Relaxed structures: P-3m1 Nd2O3(0001) on R-3m Ba3P2O8(0001)

7 cells of Nd2O3(0001) on 3 of Ba3P2O8(0001), with [1-540] along [10-10]; the film is strained by −5.0% and −5.0% in the plane and +6.5% along its normal. The learned potential PET-MAD placed the film on the substrate, for up to three pairs of terminations. DFT then relaxed up to 6 Å on each side of the interface, with the rest of the substrate held and the rest of the film rigid, and the same atoms of each slab alone.

The interface (27 Ba, 56 Nd, 156 O and 18 P atoms), relaxed in r2SCAN+rVV10:
257
Lattice="0 9.6562 0 -8.3626 -4.8281 0 0 0 60.48" pbc="T T F"
Ba -5.574 -0.001 7.15
Ba -8.362 4.827 7.15
Ba -2.787 4.827 7.15
O -6.828 -2.487 7.583
O -2.795 0.162 7.577
O -7.106 2.331 7.585
O -4.04 2.342 7.583
O -1.531 2.331 7.585
O -5.583 4.99 7.577
O -0.008 4.99 7.577
O -4.319 7.159 7.585
O -1.253 7.17 7.583
P -5.577 -3.219 8.12
P -2.789 1.609 8.12
P -0.002 6.437 8.12
Ba -2.787 -1.606 9.621
Ba -5.574 3.222 9.621
Ba 0.001 3.222 9.621
O -5.574 -0.002 9.675
O -2.79 1.602 9.663
O -2.787 4.827 9.675
O -5.578 6.43 9.663
O -0.003 6.43 9.663
O 0.001 9.655 9.675
P -5.575 0 11.215
P 0 0 11.215
P -2.787 4.828 11.215
O -6.835 -0.727 11.736
O -4.315 -0.727 11.736
O -1.26 -0.727 11.736
O -5.575 1.455 11.736
O 0 1.455 11.736
O -7.103 4.101 11.736
O -4.047 4.101 11.736
O -1.528 4.101 11.736
O -2.788 6.283 11.736
Ba -5.575 -3.219 12.277
Ba -2.788 1.609 12.277
Ba 0 6.438 12.277
Ba -2.788 -1.609 14.002
Ba -5.575 3.219 14.002
Ba 0 3.219 14.002
O -7.103 -4.101 14.543
O -5.575 -1.455 14.543
O -6.835 0.727 14.543
O -4.315 0.727 14.543
O -1.26 0.727 14.543
O -2.788 3.373 14.543
O -4.047 5.556 14.543
O -1.528 5.556 14.543
O 0 8.201 14.543
P -5.575 0 15.073
P 0 0 15.073
P -2.788 4.828 15.073
Ba -5.575 -3.219 16.623
O -2.788 -1.609 16.639
O -5.575 0 16.607
O 0 0 16.607
Ba -2.788 1.609 16.623
O -5.575 3.219 16.639
O 0 3.219 16.639
O -2.788 4.828 16.607
Ba 0 6.438 16.623
P -2.788 -1.609 18.174
P -5.575 3.219 18.174
P 0 3.219 18.174
O -7.103 -2.337 18.704
O -4.047 -2.337 18.704
O -2.788 -0.155 18.704
O -6.835 2.491 18.704
O -4.315 2.491 18.704
O -1.26 2.491 18.704
O -5.575 4.673 18.704
O 0 4.673 18.704
O -1.528 7.319 18.704
Ba -5.575 0 19.244
Ba 0 0 19.244
Ba -2.788 4.828 19.244
Ba -5.575 -3.219 20.97
Ba -2.788 1.609 20.97
Ba 0 6.438 20.97
O -8.317 -3.111 21.494
O -7.053 -0.914 21.487
O -4.015 -0.887 21.479
O -5.571 1.729 21.473
O -6.83 3.923 21.516
O -4.306 3.906 21.54
O -1.212 3.906 21.524
O -2.752 6.593 21.549
O -1.489 8.776 21.496
P -8.306 -1.654 22.025
P -5.577 3.175 22.041
P -2.754 8.061 22.043
O -8.237 -1.693 23.559
O -2.757 -1.496 23.576
Ba -5.463 -0.021 23.588
O -2.696 1.805 23.621
O -5.63 3.098 23.574
Ba -8.339 4.749 23.635
Ba -2.73 4.775 23.592
O -5.185 6.157 23.627
O -0.251 6.313 23.606
P -0.06 6.286 25.129
P -2.719 1.684 25.152
P -5.312 6.285 25.152
O -7.104 0.765 25.513
O -5.363 -1.883 25.552
O -3.986 0.944 25.617
O -6.598 5.574 25.636
O -1.463 0.943 25.665
O -0.07 7.725 25.692
O -2.732 3.096 25.801
O -1.21 5.482 25.801
O -4.093 5.635 25.877
Ba -7.966 -1.819 26.115
Ba -5.769 3.002 26.215
Ba -2.743 -1.381 26.262
Nd -2.559 4.64 27.626
O -0.837 3.265 28.529
O -4.518 3.788 28.54
O -2.142 6.728 28.551
O -5.683 -2.305 28.841
O -3.214 0.294 28.781
O -6.76 1.155 28.775
O -8.013 4.544 28.86
Nd -1.262 1.188 29.54
Nd -5.983 5.236 29.626
Nd -0.12 7.263 29.566
Nd -7.268 -0.88 29.703
Nd -4.739 1.772 29.687
Nd -3.686 -1.734 29.799
O -7.688 -3.002 31.115
O -6.324 3.189 31.142
O -5.226 -0.272 31.172
O -2.822 2.216 31.198
O -0.229 5.344 31.219
O -4.217 6.013 31.237
O -1.623 8.571 31.154
Nd -0.841 3.141 32.701
Nd -4.399 3.852 32.701
Nd -7.997 4.515 32.73
Nd -1.998 6.569 32.718
Nd -5.617 -2.381 32.805
Nd -3.196 0.388 32.789
Nd -6.791 1.091 32.783
O -3.603 -1.712 33.489
O -7.229 -0.984 33.5
O -1.192 1.079 33.506
O -4.778 1.789 33.505
O -2.415 4.516 33.468
O -6.015 5.188 33.502
O -0.036 7.302 33.513
O -5.6 -2.375 35.232
O -3.211 0.384 35.232
O -6.795 1.074 35.232
O -0.821 3.143 35.232
O -4.405 3.833 35.232
O -7.989 4.523 35.232
O -2.016 6.592 35.232
Nd -3.609 -1.685 35.985
Nd -7.193 -0.995 35.985
Nd -1.219 1.074 35.985
Nd -4.803 1.764 35.985
Nd -2.414 4.523 35.985
Nd -5.998 5.213 35.985
Nd -0.025 7.282 35.985
O -7.589 -3.064 37.569
O -5.2 -0.305 37.569
O -2.811 2.454 37.569
O -6.395 3.144 37.569
O -0.421 5.213 37.569
O -4.005 5.903 37.569
O -1.616 8.662 37.569
Nd -5.599 -2.375 39.152
Nd -3.21 0.384 39.152
Nd -6.794 1.074 39.152
Nd -0.821 3.143 39.152
Nd -4.404 3.833 39.152
Nd -7.989 4.522 39.152
Nd -2.015 6.592 39.152
O -3.608 -1.686 39.904
O -7.192 -0.996 39.904
O -1.219 1.073 39.904
O -4.803 1.763 39.904
O -2.413 4.522 39.904
O -5.997 5.212 39.904
O -0.024 7.281 39.904
O -5.6 -2.375 41.605
O -3.211 0.384 41.605
O -6.795 1.074 41.605
O -0.821 3.143 41.605
O -4.405 3.833 41.605
O -7.989 4.523 41.605
O -2.016 6.592 41.605
Nd -3.609 -1.685 42.359
Nd -7.193 -0.995 42.359
Nd -1.219 1.074 42.359
Nd -4.803 1.764 42.359
Nd -2.414 4.523 42.359
Nd -5.998 5.213 42.359
Nd -0.025 7.282 42.359
O -7.589 -3.064 43.942
O -5.2 -0.305 43.942
O -2.811 2.454 43.942
O -6.395 3.144 43.942
O -0.421 5.213 43.942
O -4.005 5.903 43.942
O -1.616 8.662 43.942
Nd -5.599 -2.375 45.525
Nd -3.21 0.384 45.525
Nd -6.794 1.074 45.525
Nd -0.821 3.143 45.525
Nd -4.404 3.833 45.525
Nd -7.989 4.522 45.525
Nd -2.015 6.592 45.525
O -3.608 -1.686 46.277
O -7.192 -0.996 46.277
O -1.219 1.073 46.277
O -4.803 1.763 46.277
O -2.413 4.522 46.277
O -5.997 5.212 46.277
O -0.024 7.281 46.277
O -5.598 -2.374 48.063
O -3.209 0.385 48.063
O -6.793 1.075 48.063
O -0.82 3.144 48.063
O -4.404 3.834 48.063
O -7.988 4.523 48.063
O -2.014 6.593 48.063
Nd -3.609 -1.685 48.867
Nd -7.193 -0.995 48.867
Nd -1.22 1.074 48.867
Nd -4.804 1.764 48.867
Nd -2.415 4.522 48.867
Nd -5.999 5.212 48.867
Nd -0.025 7.281 48.867
O -7.586 -3.058 50.488
O -5.197 -0.299 50.488
O -2.807 2.46 50.488
O -6.391 3.15 50.488
O -0.418 5.219 50.488
O -4.002 5.908 50.488
O -1.613 8.667 50.488
Nd -5.6 -2.375 52.133
Nd -3.21 0.384 52.133
Nd -6.794 1.074 52.133
Nd -0.821 3.143 52.133
Nd -4.405 3.833 52.133
Nd -7.989 4.523 52.133
Nd -2.016 6.592 52.133
O -3.608 -1.685 52.947
O -7.192 -0.995 52.947
O -1.219 1.074 52.947
O -4.803 1.764 52.947
O -2.414 4.523 52.947
O -5.998 5.212 52.947
O -0.025 7.282 52.947

The strained slab of P-3m1 Nd2O3(0001) alone (56 Nd and 84 O atoms), relaxed in r2SCAN+rVV10:
140
Lattice="0 9.6562 0 -8.3626 -4.8281 0 0 0 38.4" pbc="T T F"
O -5.123 -2.757 7.278
O -2.734 0.002 7.278
O -6.318 0.691 7.278
O -0.345 2.761 7.278
O -3.929 3.45 7.278
O -7.513 4.14 7.278
O -1.539 6.209 7.278
Nd -6.716 -1.378 8.051
Nd -0.743 0.692 8.051
Nd -4.327 1.381 8.051
Nd -7.911 2.071 8.051
Nd -1.938 4.14 8.051
Nd -5.521 4.83 8.051
Nd -3.132 7.589 8.051
O -7.114 -3.447 9.628
O -4.725 -0.688 9.628
O -8.309 0.002 9.628
O -2.336 2.071 9.628
O -5.92 2.761 9.628
O -3.53 5.52 9.628
O -1.141 8.278 9.628
Nd -5.123 -2.758 11.194
Nd -2.734 0.001 11.194
Nd -6.318 0.691 11.194
Nd -0.345 2.76 11.194
Nd -3.929 3.45 11.194
Nd -7.513 4.14 11.194
Nd -1.539 6.209 11.194
O -6.716 -1.378 11.944
O -0.743 0.691 11.944
O -4.327 1.381 11.944
O -7.911 2.071 11.944
O -1.938 4.14 11.944
O -5.522 4.83 11.944
O -3.132 7.588 11.944
O -5.123 -2.758 13.678
O -2.734 0.001 13.678
O -6.318 0.691 13.678
O -0.345 2.76 13.678
O -3.929 3.45 13.678
O -7.513 4.139 13.678
O -1.54 6.208 13.678
Nd -6.716 -1.378 14.432
Nd -0.743 0.691 14.432
Nd -4.327 1.381 14.432
Nd -7.911 2.07 14.432
Nd -1.937 4.14 14.432
Nd -5.521 4.829 14.432
Nd -3.132 7.588 14.432
O -7.113 -3.447 16.015
O -4.723 -0.688 16.015
O -8.307 0.001 16.015
O -2.334 2.07 16.015
O -5.918 2.76 16.015
O -3.529 5.519 16.015
O -1.139 8.278 16.015
Nd -5.123 -2.758 17.599
Nd -2.733 0.001 17.599
Nd -6.317 0.69 17.599
Nd -0.344 2.76 17.599
Nd -3.928 3.449 17.599
Nd -7.512 4.139 17.599
Nd -1.539 6.208 17.599
O -6.715 -1.379 18.35
O -0.742 0.69 18.35
O -4.326 1.38 18.35
O -7.91 2.069 18.35
O -1.937 4.139 18.35
O -5.521 4.828 18.35
O -3.131 7.587 18.35
O -5.123 -2.758 20.051
O -2.734 0.001 20.051
O -6.318 0.691 20.051
O -0.345 2.76 20.051
O -3.929 3.45 20.051
O -7.513 4.139 20.051
O -1.54 6.208 20.051
Nd -6.716 -1.378 20.805
Nd -0.743 0.691 20.805
Nd -4.327 1.381 20.805
Nd -7.911 2.07 20.805
Nd -1.937 4.14 20.805
Nd -5.521 4.829 20.805
Nd -3.132 7.588 20.805
O -7.113 -3.447 22.388
O -4.723 -0.688 22.388
O -8.307 0.001 22.388
O -2.334 2.07 22.388
O -5.918 2.76 22.388
O -3.529 5.519 22.388
O -1.139 8.278 22.388
Nd -5.123 -2.758 23.972
Nd -2.733 0.001 23.972
Nd -6.317 0.69 23.972
Nd -0.344 2.76 23.972
Nd -3.928 3.449 23.972
Nd -7.512 4.139 23.972
Nd -1.539 6.208 23.972
O -6.715 -1.379 24.723
O -0.742 0.69 24.723
O -4.326 1.38 24.723
O -7.91 2.069 24.723
O -1.937 4.139 24.723
O -5.521 4.828 24.723
O -3.131 7.587 24.723
O -5.122 -2.757 26.509
O -2.732 0.002 26.509
O -6.316 0.691 26.509
O -0.343 2.76 26.509
O -3.927 3.45 26.509
O -7.511 4.14 26.509
O -1.538 6.209 26.509
Nd -6.717 -1.379 27.313
Nd -0.744 0.69 27.313
Nd -4.327 1.38 27.313
Nd -7.911 2.07 27.313
Nd -1.938 4.139 27.313
Nd -5.522 4.829 27.313
Nd -3.133 7.588 27.313
O -7.109 -3.442 28.934
O -4.72 -0.683 28.934
O -8.304 0.007 28.934
O -2.331 2.076 28.934
O -5.915 2.766 28.934
O -3.525 5.525 28.934
O -1.136 8.284 28.934
Nd -5.123 -2.758 30.579
Nd -2.734 0.001 30.579
Nd -6.318 0.691 30.579
Nd -0.344 2.76 30.579
Nd -3.928 3.449 30.579
Nd -7.512 4.139 30.579
Nd -1.539 6.208 30.579
O -6.716 -1.378 31.393
O -0.743 0.691 31.393
O -4.327 1.38 31.393
O -7.91 2.07 31.393
O -1.937 4.139 31.393
O -5.521 4.829 31.393
O -3.132 7.588 31.393
